Relaxed structures: amorphous SiO2/HfO2 with an oxide layer of 75% Ti and 25% Ra

Each slab has the added oxide between SiO2 below and HfO2 above. Learned potentials melted, quenched and relaxed it. DFT then relaxed only its middle, for up to 12 steps.

A slab (Hf24O110Ra2Si24Ti6), relaxed in r2SCAN:
166
Lattice="10.5 0 0 0 10.5 0 0 0 29" pbc="T T F"
O 3.696 0.195 5.177
O 1.957 2.213 5.215
O 0.95 10.071 5.264
O 6.264 9.827 5.377
Si 2.177 0.62 5.637
O 6.562 4.452 5.645
O 9.173 5.46 5.641
O 7.103 7.134 5.551
O 8.821 9.131 5.56
O 1.336 4.87 5.731
O 0.394 7.495 5.892
Si 5.102 0.3 6.034
O 3.919 3.954 5.99
Si 7.304 8.705 6.005
Si 10.387 9.056 6.048
Si 2.313 3.588 6.081
Si 7.601 5.665 6.088
O 5.554 1.892 6.153
Si 0.138 5.901 6.242
Si 5.445 3.518 6.448
O 2.238 0.575 7.246
O 4.855 10.169 7.518
O 2.057 3.175 7.629
O 6.982 8.707 7.619
O 10.259 9.547 7.591
O 7.612 5.646 7.71
O 0.058 5.784 7.856
O 5.776 3.847 8.037
Si 1.889 1.726 8.313
O 4.657 7.613 8.423
Si 5.565 8.991 8.383
O 0.335 1.472 8.71
Si 6.919 4.729 8.841
Si 10.296 10.442 8.919
O 2.079 6.726 9.118
Si 0.854 5.644 9.296
O 7.959 3.577 9.362
O 2.887 1.933 9.568
Si 3.588 7.076 9.667
O 8.911 10.348 9.726
O 5.887 9.657 9.814
O 1.463 4.248 10.005
O 0.979 10.053 10.033
O 6.353 5.458 10.131
O 10.133 6.037 10.315
O 4.019 5.704 10.356
Si 2.402 3.05 10.682
Si 7.688 3.218 10.925
O 3.347 8.178 10.889
Si 5.096 4.673 11.13
Si 8.66 0.27 11.279
O 8.094 1.736 11.328
O 6.096 3.318 11.262
Si 1.095 0.375 11.443
Si 6.083 9.352 11.378
O 3.633 3.671 11.54
O 6.022 7.757 11.515
O 1.455 1.981 11.56
O 8.766 4.122 11.734
Si 9.46 5.571 11.71
O 7.527 9.831 11.937
O 10.084 0.228 12.102
O 4.806 9.932 12.204
O 8.222 6.537 12.257
Si 3.434 9.051 12.259
O 2.148 10.057 12.374
Si 6.601 6.673 12.534
O 5.53 5.451 12.557
O 10.489 5.813 12.899
O 3.436 8.156 13.654
O 6.734 7.317 14.008
Ra 2.268 5.274 14.121
O 10.07 8.3 14.186
Ti 9.319 6.834 14.3
O 0.326 3.158 14.622
O 8.056 4.614 14.847
Ra 0.411 0.327 15.007
Si 3.433 8.588 15.285
O 3.223 10.204 15.303
O 5.781 0.394 15.444
O 10.45 5.76 15.402
Ti 9.761 4.087 15.56
O 5.647 5.35 15.633
Ti 6.398 6.963 15.777
Ti 6.726 3.865 15.863
Ti 3.95 1.271 16.04
O 8.264 7.245 16.021
O 2.192 7.868 16.012
O 4.859 8.095 16.007
O 5.204 2.77 16.148
O 8.632 9.986 16.135
O 2.359 2.166 16.235
O 8.178 2.381 16.195
Ti 7.183 0.518 16.427
O 10.283 3.964 17.477
Hf 8.892 8.491 17.527
O 0.225 9.441 17.66
O 4.077 1.135 17.841
O 6.923 4.072 17.751
O 6.557 6.765 17.797
O 6.775 9.414 17.762
O 10.374 1.54 17.999
O 10.362 6.973 17.972
O 3.396 9.235 18.029
O 6.913 1.478 18.135
Hf 1.533 2.859 18.059
O 3.402 3.76 18.149
O 3.451 6.675 18.089
Hf 1.719 8.024 18.124
Hf 8.687 2.741 18.274
Hf 5.055 8.1 18.323
Hf 5.199 2.878 18.385
Hf 0.009 0.12 19.445
O 8.755 9.543 19.38
Hf 3.442 0.111 19.539
O 8.671 4.327 19.537
O 1.426 4.351 19.471
Hf 3.328 5.341 19.517
Hf 6.93 5.602 19.452
Hf 10.298 5.636 19.455
Hf 6.965 0.058 19.576
O 1.818 1.588 19.709
O 5.252 4.384 19.725
O 1.665 9.501 19.758
O 5.205 9.533 19.814
O 1.639 6.815 19.921
O 8.57 6.824 19.945
O 8.668 1.547 19.966
O 5.145 1.613 20.009
O 5.225 6.888 19.986
O 3.411 0.445 21.608
O 6.915 0.445 21.608
O 10.414 0.444 21.609
O 3.418 5.696 21.608
O 6.92 5.695 21.605
O 10.415 5.694 21.607
O 3.419 2.972 21.808
O 6.921 2.973 21.805
O 10.418 2.973 21.806
O 3.418 8.224 21.803
O 6.917 8.223 21.8
O 10.418 8.222 21.803
Hf 1.667 1.861 22.094
Hf 5.17 1.862 22.093
Hf 8.668 1.86 22.094
Hf 1.668 7.111 22.09
Hf 5.167 7.111 22.088
Hf 8.668 7.111 22.087
Hf 3.419 4.447 23.195
Hf 6.921 4.45 23.193
Hf 10.418 4.447 23.195
Hf 3.417 9.698 23.193
Hf 6.916 9.695 23.192
Hf 10.416 9.697 23.193
O 1.665 0.492 23.567
O 5.165 0.493 23.565
O 8.666 0.493 23.569
O 1.667 3.3 23.622
O 5.172 3.303 23.619
O 8.669 3.304 23.619
O 1.669 5.742 23.563
O 5.17 5.743 23.562
O 8.668 5.746 23.566
O 1.667 8.552 23.615
O 5.168 8.551 23.616
O 8.665 8.552 23.612

A slab (Hf24O110Ra2Si24Ti6), relaxed in r2SCAN:
166
Lattice="10.5 0 0 0 10.5 0 0 0 29" pbc="T T F"
O 8.274 3.358 5.093
O 6.327 1.685 5.175
O 5.627 4.313 5.409
O 10.084 5.055 5.503
O 4.597 10.316 5.535
O 1.891 0.118 5.633
Si 6.782 3.162 5.665
O 0.167 2.249 5.808
Si 9.652 3.538 5.949
O 9.786 10.264 5.934
O 1.067 7.062 5.955
O 9.02 7.674 5.975
O 7.184 9.766 6.037
Si 5.993 0.391 6.103
O 3.303 5.57 6.25
O 3.271 8.268 6.175
Si 0.534 0.724 6.337
Si 10.114 6.482 6.313
Si 3.222 9.884 6.255
Si 8.67 9.215 6.465
Si 4.653 4.762 6.674
Si 2.508 6.942 6.667
O 6.888 3.154 7.293
O 4.352 3.371 7.511
O 9.363 3.619 7.532
O 5.704 0.952 7.626
O 5.41 5.811 7.64
O 3.261 10.345 7.807
O 9.987 6.098 7.905
O 0.81 0.624 7.966
Si 5.638 2.513 8.1
O 8.748 9.251 8.087
O 2.224 7.022 8.259
Si 9.175 4.836 8.571
O 6.569 7.898 8.585
O 7.698 5.417 8.835
Si 6.348 6.304 8.84
Si 2.168 0.381 8.856
Si 7.625 9 9.253
O 5.7 2.237 9.678
O 10.018 4.336 9.845
O 7.166 10.478 9.79
O 2.72 1.548 9.888
Si 2.484 6.772 9.864
O 1.377 10.144 10.133
O 3.569 5.567 10.15
Si 6.013 0.857 10.543
O 6.262 6.33 10.5
O 3.115 8.149 10.485
O 8.127 8.233 10.589
O 1.108 6.337 10.652
O 4.85 10.196 10.662
Si 10.406 5.31 11.072
Si 1.938 0.8 11.165
Si 7.613 6.869 11.317
O 9.007 6.02 11.413
Si 3.817 9.251 11.461
Si 3.876 4.793 11.579
O 5.252 3.999 11.731
O 2.705 3.698 11.768
O 6.275 1.535 11.996
O 1.069 1.768 12.119
O 2.82 10.371 12.181
O 0.281 4.349 12.348
O 7.708 3.729 12.589
Si 6.232 3.058 12.656
Si 1.47 3.272 12.703
O 4.404 8.443 12.713
O 3.696 5.884 12.753
O 7.166 6.97 12.832
Si 3.758 7.238 13.602
Ti 8.643 4.658 13.895
O 9.753 6.161 14.056
O 2.258 7.605 14.103
O 5.697 3.042 14.192
O 1.848 3.171 14.257
Hf 6.772 7.311 14.712
O 9.457 3.414 14.804
O 4.781 7.132 14.839
O 7.152 9.223 14.756
O 9.496 0.526 14.931
Ti 0.608 7.007 14.878
Ra 1.773 0.021 15.015
O 7.152 5.108 14.959
O 10.459 8.557 15.505
Ti 6.032 3.853 15.867
O 4.092 4.358 15.924
Ti 9.265 1.962 15.963
Ti 2.672 3.291 16.009
Hf 8.647 9.403 16.004
O 3.475 1.754 16.262
O 7.357 2.623 16.268
O 8.01 7.332 16.253
O 1.072 6.248 16.401
O 0.548 1.967 16.569
O 8.474 0.499 17.228
Ra 3.828 6.89 17.33
O 6.26 5.448 17.577
O 1.902 8.728 17.794
O 5.532 3.077 17.919
O 2.296 3.45 17.915
O 5.587 0.54 17.958
O 5.979 8.296 17.969
O 9.176 8.577 17.989
O 9.211 2.89 18.1
Hf 0.404 7.338 18.079
Hf 7.21 1.769 18.229
Hf 7.505 6.968 18.266
Hf 3.952 1.714 18.383
O 9.399 5.92 18.397
O 2.069 0.892 18.485
Ti 0.566 2.057 18.458
O 1.483 6.11 19.143
O 10.334 0.733 19.448
Hf 9.053 4.324 19.545
Hf 5.742 4.472 19.454
O 4.107 5.535 19.549
Hf 5.678 9.565 19.493
Hf 2.3 9.601 19.572
Hf 9.074 9.728 19.645
O 7.392 0.331 19.716
Hf 2.411 4.518 19.661
O 4.006 0.291 19.822
O 7.379 3.035 19.932
O 0.492 3.372 19.946
O 7.396 5.573 19.859
O 3.977 3.004 20.022
O 7.486 8.268 20.038
O 3.888 8.353 19.964
O 0.414 8.481 19.994
O 2.19 4.222 21.682
O 5.692 4.226 21.684
O 9.183 4.227 21.684
O 2.19 9.471 21.678
O 5.691 9.475 21.679
O 9.182 9.475 21.679
O 2.193 1.696 21.873
O 5.695 1.698 21.879
O 9.193 1.699 21.877
O 2.193 6.945 21.875
O 5.693 6.948 21.879
O 9.191 6.948 21.877
Hf 0.443 2.811 22.165
Hf 3.943 2.812 22.165
Hf 7.443 2.816 22.168
Hf 0.443 8.06 22.161
Hf 3.944 8.06 22.162
Hf 7.442 8.065 22.165
Hf 2.193 0.224 23.261
Hf 5.694 0.225 23.264
Hf 9.192 0.226 23.263
Hf 2.193 5.475 23.265
Hf 5.694 5.476 23.269
Hf 9.191 5.477 23.268
O 0.442 4.181 23.636
O 3.943 4.18 23.638
O 7.441 4.183 23.646
O 0.44 9.43 23.63
O 3.942 9.43 23.633
O 7.441 9.432 23.641
O 0.444 1.371 23.69
O 3.942 1.371 23.691
O 7.444 1.373 23.691
O 0.443 6.623 23.691
O 3.942 6.623 23.692
O 7.444 6.624 23.693

A slab (Hf24O110Ra2Si24Ti6), relaxed in r2SCAN:
166
Lattice="10.5 0 0 0 10.5 0 0 0 30" pbc="T T F"
O 10.432 10.447 5.475
O 2.629 0.649 5.576
O 0.204 5.222 5.573
O 7.85 9.579 5.598
O 2.8 4.302 5.692
O 0.784 2.546 5.753
O 5.471 4.987 5.804
O 8.093 5.905 5.764
O 9.876 7.841 5.926
O 6.049 7.687 5.957
O 5.212 10.276 5.972
Si 1.084 0.961 6.056
Si 1.238 4.073 6.154
Si 9.383 9.387 6.168
O 4.524 2.376 6.288
Si 6.55 6.152 6.271
Si 9.622 6.257 6.273
Si 4.026 0.804 6.444
Si 4.257 4.004 6.388
Si 6.425 9.243 6.356
O 1.032 0.646 7.644
O 1.184 4.244 7.766
O 9.28 9.691 7.773
O 4.113 4.438 7.945
O 6.723 6.075 7.865
O 9.85 6.064 7.892
O 3.598 0.367 7.978
O 6.734 9.429 7.958
Si 8.024 10.09 8.722
Si 2.177 0.593 8.766
O 7.815 1.216 8.812
Si 0.467 5.274 8.786
O 5.628 2.714 9.091
O 1.67 6.235 9.25
Si 4.674 3.986 9.377
Si 6.623 6.211 9.472
O 1.903 1.873 9.729
O 2.22 9.769 9.704
Si 6.955 2.142 9.834
O 10.259 4.544 10.042
O 5.582 5.121 10.043
O 8.077 5.929 10.087
O 6.11 7.571 10.155
O 8.21 9.438 10.208
O 7.944 3.295 10.382
O 3.508 3.735 10.452
Si 8.781 4.633 10.712
Si 2.12 6.731 10.698
O 3.585 7.354 10.669
O 0 10.354 10.806
Si 2.727 2.436 11.022
Si 1.357 9.511 11.017
O 6.365 1.311 11.069
O 1.055 7.89 11.126
Si 4.974 7.962 11.229
O 5.019 9.556 11.244
O 3.782 1.263 11.27
Si 9.139 9.804 11.5
Si 5.121 0.563 11.736
O 1.942 5.544 11.78
O 8.351 0.474 12.286
O 8.881 4.91 12.301
O 1.995 2.695 12.426
O 1.911 9.703 12.527
O 9.611 8.765 12.665
O 5.13 7.493 12.787
O 5.219 0.638 13.351
O 10.458 1.269 13.508
Ti 1.51 5.521 13.511
Ti 0.926 8.419 13.491
Si 8.837 1.259 13.593
O 8.32 2.787 13.659
Si 9.069 4.226 13.754
O 0.188 3.959 13.95
O 0.151 6.627 13.897
O 2.495 7.232 13.92
Ti 1.262 2.308 14.153
Ti 4.408 7.678 14.474
Si 4.516 1.393 14.595
O 4.734 2.994 14.562
O 2.908 1.121 14.72
O 2.456 4.432 14.761
O 8.183 0.559 14.897
O 8.53 5.04 15.022
O 0.675 9.237 15.048
Ra 8.419 7.914 15.119
O 4.57 6.043 15.286
O 5.888 8.37 15.303
Ti 4.061 4.345 15.606
O 3.534 9.098 15.783
O 5.313 0.835 15.91
O 0.796 1.706 15.903
Hf 1.932 10.352 16.249
Ti 7.297 1.441 16.28
O 6.797 3.161 16.415
Ra 1.438 6.362 16.752
Hf 5.272 9.445 16.924
Hf 8.26 4.442 17.056
O 3.338 4.365 17.307
O 8.811 1.804 17.355
O 8.075 6.36 17.433
O 7.061 10.369 17.356
O 10.253 4.282 17.482
O 1.496 8.887 17.593
O 2.241 1.174 17.894
Hf 0.298 2.149 18.012
O 5.755 7.867 18.171
O 9.163 8.634 18.49
O 4.319 9.875 18.673
Hf 8.383 0.195 18.884
O 10.383 0.329 18.911
O 5.694 4.706 18.898
O 8.167 4.122 19.069
Hf 7.602 7.424 19.111
O 4.99 2.221 19.207
Hf 3.846 4.495 19.231
O 0.551 6.63 19.194
Hf 0.537 8.72 19.272
Hf 3.395 1.018 19.541
O 0.164 3.067 19.701
Hf 9.974 4.932 19.712
O 3.359 6.428 19.666
Hf 4.564 8.074 19.844
O 7.835 1.638 20.032
O 2.701 2.93 20.009
Hf 6.562 3.185 19.985
O 7.384 9.372 20.047
O 2.138 9.847 20.094
O 8.629 6.376 20.46
O 6.119 6.968 20.653
O 5.193 9.149 21.415
O 5.885 4.239 21.649
O 0.591 4.891 21.552
O 0.6 8.156 21.616
O 3.11 8.189 21.738
O 0.727 1.102 21.795
O 5.922 1.224 21.796
O 3.187 4.727 21.798
O 3.127 1.071 21.884
Hf 2.287 2.935 22.025
Hf 2.08 6.39 22.044
Hf 7.114 9.884 22.031
O 8.382 4.428 22.087
Hf 1.999 9.886 22.108
Hf 7.323 6.254 22.215
O 8.358 8.28 22.259
O 8.433 0.796 22.683
Hf 7.234 2.733 23.174
Hf 4.597 8.162 23.153
Hf 9.961 4.613 23.271
Hf 4.717 4.863 23.307
Hf 10.019 7.955 23.309
Hf 4.649 0.976 23.405
Hf 10.194 1.276 23.404
O 3.873 2.94 23.476
O 0.958 2.939 23.551
O 0.767 6.365 23.613
O 3.454 6.48 23.642
O 5.946 6.692 23.589
O 5.892 9.699 23.601
O 8.827 6.306 23.732
O 3.343 9.823 23.714
O 0.365 9.85 23.757
O 9.045 2.885 24.113
O 6.405 4.219 24.093
O 6.175 1.666 24.413

A slab (Hf24O110Ra2Si24Ti6), relaxed in r2SCAN:
166
Lattice="10.5 0 0 0 10.5 0 0 0 29" pbc="T T F"
O 8.019 7.15 5.087
O 6.321 9.27 5.192
O 5.318 6.712 5.338
O 8.17 0.663 5.542
O 4.869 4.063 5.479
O 5.598 1.404 5.714
O 0.346 6.641 5.734
Si 6.573 7.713 5.665
O 3.066 2.214 5.892
Si 6.651 0.181 5.979
O 2.818 5.676 5.985
O 0.367 1.914 6.13
Si 4.449 5.534 6.079
Si 9.285 6.987 6.125
Si 4.62 2.615 6.212
O 8.524 3.012 6.311
Si 9.27 1.555 6.407
O 1.88 10.378 6.457
Si 1.857 1.486 6.689
Si 1.638 6.504 6.736
O 9.398 8.479 6.777
O 8.886 5.684 7.007
O 2.342 7.92 7.055
O 6.735 7.722 7.284
Si 8.494 4.187 7.424
O 6.513 10.289 7.577
O 9.37 0.597 7.73
O 4.791 5.529 7.674
Si 1.972 9.331 7.69
O 4.869 2.918 7.813
Si 9.541 9.507 8.033
O 7.057 4.287 8.124
O 1.124 5.967 8.202
O 2.27 1.735 8.277
Si 6.81 8.898 8.394
O 9.59 3.572 8.452
Si 5.484 4.293 8.469
O 0.569 9.319 8.527
O 3.149 9.835 8.682
O 8.322 9.026 9.004
Si 2.881 0.751 9.488
O 5.699 8.531 9.469
Si 1.143 5.905 9.819
Si 9.517 4.098 10.001
O 5.331 4.573 10.028
O 4.274 1.147 10.243
O 8.612 5.449 10.215
O 0.553 4.487 10.352
O 0.19 7.102 10.378
O 2.596 6.054 10.484
O 1.829 0.579 10.727
O 8.87 2.969 10.928
Si 5.49 8.295 11.044
Ti 9.099 6.96 11.207
O 6.597 1.808 11.268
O 6.378 6.869 11.281
Si 5.807 5.303 11.391
Si 5.282 0.91 11.511
O 8.566 8.702 11.535
O 4.013 7.896 11.555
O 5.716 9.817 11.605
Si 3.273 6.48 11.887
Si 7.619 2.879 11.95
O 6.837 4.321 12.13
Si 1.334 0.034 12.174
O 1.173 8.909 12.197
O 4.434 5.393 12.261
O 10.33 0.556 12.514
Ti 8.915 9.89 12.825
O 4.629 1.429 12.936
O 9.621 6.532 12.899
O 2.279 6.557 13.161
O 2.337 0.379 13.418
O 8.159 2.446 13.37
Ti 0.717 7.778 13.535
O 7.386 0.048 13.608
O 6.953 7.995 13.917
Si 3.818 0.546 14.098
O 9.622 8.823 14.113
O 4.739 9.678 14.083
Si 6.387 9.475 14.269
O 7.937 4.809 14.746
Hf 8.406 6.686 14.751
O 4.855 6.757 14.752
O 1.617 8.301 14.919
Ti 8.582 3.079 15.068
Ti 3.096 6.981 15.141
Ra 5.169 3.964 15.33
O 10.193 2.745 15.479
O 3.689 1.193 15.577
O 10.042 6.604 15.855
O 6.439 9.484 15.897
Ra 0.048 0.192 16.064
O 2.893 5.534 16.068
Ti 5.603 7.831 16.146
O 7.477 2.149 16.226
O 7.147 6.755 16.367
O 3.678 7.903 16.638
O 5.162 2.489 17.675
Hf 3.622 1.049 17.823
Hf 10.384 6.178 17.767
O 1.972 10.419 17.783
O 8.498 10.425 17.835
Hf 6.899 1.142 17.874
O 8.672 4.963 17.926
O 5.118 5.227 17.919
O 1.563 4.971 17.996
O 5.635 7.737 17.987
O 5.227 10.409 17.954
Hf 3.204 6.33 18.143
O 1.337 7.532 18.284
Hf 7.17 6.473 18.476
O 9.012 7.529 18.455
O 3.151 2.58 19.101
O 7.136 2.609 19.239
O 10.41 2.631 19.193
Hf 5.142 3.793 19.288
Hf 1.85 9.195 19.375
Hf 1.538 3.72 19.524
Hf 8.802 3.734 19.508
O 3.526 7.873 19.494
Hf 5.248 9.039 19.512
Hf 8.607 9.254 19.454
O 3.43 5.071 19.879
O 6.885 5.058 19.926
O 7 7.903 19.917
O 10.486 9.925 19.891
O 3.519 10.423 19.878
O 6.91 10.453 19.91
O 10.393 5.166 19.956
O 1.695 3.947 21.578
O 5.191 3.948 21.581
O 8.7 3.951 21.581
O 1.691 9.198 21.573
O 5.2 9.199 21.574
O 8.695 9.2 21.573
O 1.699 1.226 21.761
O 5.194 1.227 21.767
O 8.697 1.226 21.767
O 1.696 6.472 21.771
O 5.196 6.474 21.769
O 8.694 6.475 21.769
Hf 3.445 0.109 22.052
Hf 6.945 0.109 22.055
Hf 10.447 0.107 22.054
Hf 3.445 5.356 22.064
Hf 6.944 5.359 22.061
Hf 10.445 5.356 22.063
Hf 1.698 2.691 23.159
Hf 5.194 2.691 23.162
Hf 8.698 2.692 23.16
Hf 1.695 7.942 23.158
Hf 5.196 7.943 23.157
Hf 8.695 7.946 23.158
O 3.441 3.982 23.537
O 6.946 3.985 23.532
O 10.45 3.984 23.538
O 3.443 9.233 23.52
O 6.947 9.238 23.529
O 10.444 9.236 23.529
O 3.445 1.539 23.587
O 6.945 1.545 23.583
O 10.449 1.542 23.58
O 3.448 6.792 23.589
O 6.944 6.795 23.587
O 10.444 6.794 23.586

A slab (Hf24O110Ra2Si24Ti6), relaxed in r2SCAN:
166
Lattice="10.5 0 0 0 10.5 0 0 0 29" pbc="T T F"
O 5.676 0.878 5.038
O 5.989 3.707 5.17
O 4.788 8.552 5.254
O 7.83 5.786 5.446
O 5.156 6.067 5.801
Si 5.959 2.256 5.921
Si 6.423 5.077 5.947
O -0.001 6.681 5.893
O 2.629 6.923 5.933
Si 5.198 10.013 5.857
Si 4.192 7.309 6.16
O 2.158 2.069 6.315
O 1.403 4.589 6.31
Si 8.938 6.659 6.301
O 8.448 8.192 6.294
O 8.978 0.225 6.529
O 7.445 2.252 6.544
O 3.774 10.405 6.527
Si 1.363 6.176 6.633
O 10.113 2.678 6.836
O 6.44 9.789 6.879
O 4.737 2.256 7.021
Si 1.163 3.161 6.997
Si 3.377 1.341 7.111
Si 8.837 1.728 7.141
Si 8.029 9.513 7.087
O 6.666 4.734 7.541
O 8.926 6.031 7.811
O 4.245 7.67 7.758
O 1.363 6.406 8.261
O 6.693 7.176 8.382
Si 7.486 5.762 8.495
O 2.813 1.052 8.608
O 1.645 3.34 8.552
O 8.643 1.626 8.749
O 8.263 9.516 8.697
Si 5.213 7.354 8.998
Si 2.26 2.211 9.604
Si 8.398 0.308 9.696
O 4.928 5.993 9.809
Si 1.27 6.267 9.863
O 5.146 8.599 10.019
O 7.713 5.662 10.078
O 1.125 7.831 10.268
O 3.46 2.957 10.36
O 0.136 5.36 10.624
O 2.572 5.693 10.632
O 7.138 0.325 10.704
O 9.64 0.264 10.683
O 1.358 1.478 10.717
O 9.149 7.953 11.09
Si 4.057 5.849 11.165
Si 8.085 6.716 11.279
O 5.538 2.023 11.614
Si 0.224 8.155 11.565
Si 5.4 8.329 11.59
Si 0.346 0.627 11.676
Si 4.244 2.973 11.766
O 6.767 7.482 11.86
Si 6.267 0.644 12.021
O 4.585 4.577 12.016
O 4.267 7.224 12.073
O 0.732 9.584 12.131
Si 10.311 5.466 12.262
O 8.698 5.672 12.322
O 5.375 9.771 12.311
O 0.457 6.951 12.654
O 0.066 1.425 13.019
O 3.392 2.43 12.998
O 0.219 4.257 13.222
O 7.018 0.865 13.455
Ti 10.317 2.799 14.328
O 8.482 2.785 14.355
O 5.697 3.014 14.446
Si 7.035 2.1 14.601
Ti 3.801 2.726 14.795
O 8.413 5.892 14.815
O 1.778 2.618 14.984
Ra 5.706 5.88 14.99
O 1.278 5.986 15.194
O 1.671 9.527 15.224
O 3.538 4.35 15.576
Ra 8.557 9.577 15.599
Ti 1.736 0.747 15.842
O 10.362 3.942 15.87
Ti 9.673 5.764 15.884
Ti 1.72 7.768 15.882
O 10.466 1.28 15.975
O 3.606 1.39 16.024
O 6.989 1.462 16.069
Ti 1.755 4.441 16.145
O 3.409 7.298 16.179
O 6.989 7.645 16.285
O 10.345 7.562 16.352
O 1.798 0.548 17.712
O 1.667 5.699 17.735
O 8.976 5.744 17.717
O 1.858 3.151 17.785
O 5.275 5.858 17.85
O 8.722 0.495 17.898
O 1.739 8.283 17.912
O 5.244 0.602 18.012
O 8.71 3.024 17.995
O 5.262 3.109 17.952
Hf 10.326 1.759 18.087
O 5.189 8.369 18.144
Hf 3.625 1.811 18.233
Hf 6.964 1.764 18.16
Hf 3.632 7.073 18.236
Hf 6.929 7.206 18.156
O 8.781 8.292 18.246
Hf 10.465 7.117 18.421
Hf 8.762 4.429 19.443
Hf 5.327 4.479 19.434
Hf 1.768 4.413 19.475
Hf 1.772 9.719 19.493
Hf 5.26 9.776 19.547
O 0.057 0.382 19.595
O 3.488 5.584 19.637
O 7.103 5.606 19.567
Hf 8.721 9.776 19.565
O 3.423 0.395 19.712
O 7.019 0.415 19.728
O 0.086 3.063 19.784
O 0.029 5.599 19.773
O 3.489 3.077 19.901
O 6.994 3.102 19.915
O 3.41 8.337 19.939
O 0.114 8.382 19.998
O 6.963 8.407 19.971
O 1.761 4.244 21.608
O 5.258 4.247 21.608
O 8.752 4.247 21.609
O 1.76 9.494 21.609
O 5.26 9.497 21.61
O 8.752 9.498 21.61
O 1.765 1.718 21.8
O 5.265 1.72 21.806
O 8.764 1.722 21.806
O 1.765 6.968 21.801
O 5.266 6.971 21.806
O 8.763 6.972 21.806
Hf 0.014 2.834 22.092
Hf 3.514 2.835 22.093
Hf 7.013 2.837 22.095
Hf 0.015 8.084 22.093
Hf 3.516 8.085 22.094
Hf 7.013 8.088 22.097
Hf 1.765 0.248 23.192
Hf 5.264 0.25 23.195
Hf 8.763 0.252 23.195
Hf 1.765 5.498 23.191
Hf 5.265 5.498 23.194
Hf 8.763 5.501 23.194
O 0.017 1.396 23.619
O 3.512 1.397 23.619
O 7.016 1.4 23.621
O 0.011 4.205 23.56
O 3.514 4.204 23.564
O 7.009 4.207 23.567
O 0.017 6.646 23.618
O 3.514 6.646 23.62
O 7.016 6.649 23.622
O 0.011 9.455 23.562
O 3.515 9.455 23.565
O 7.01 9.458 23.57
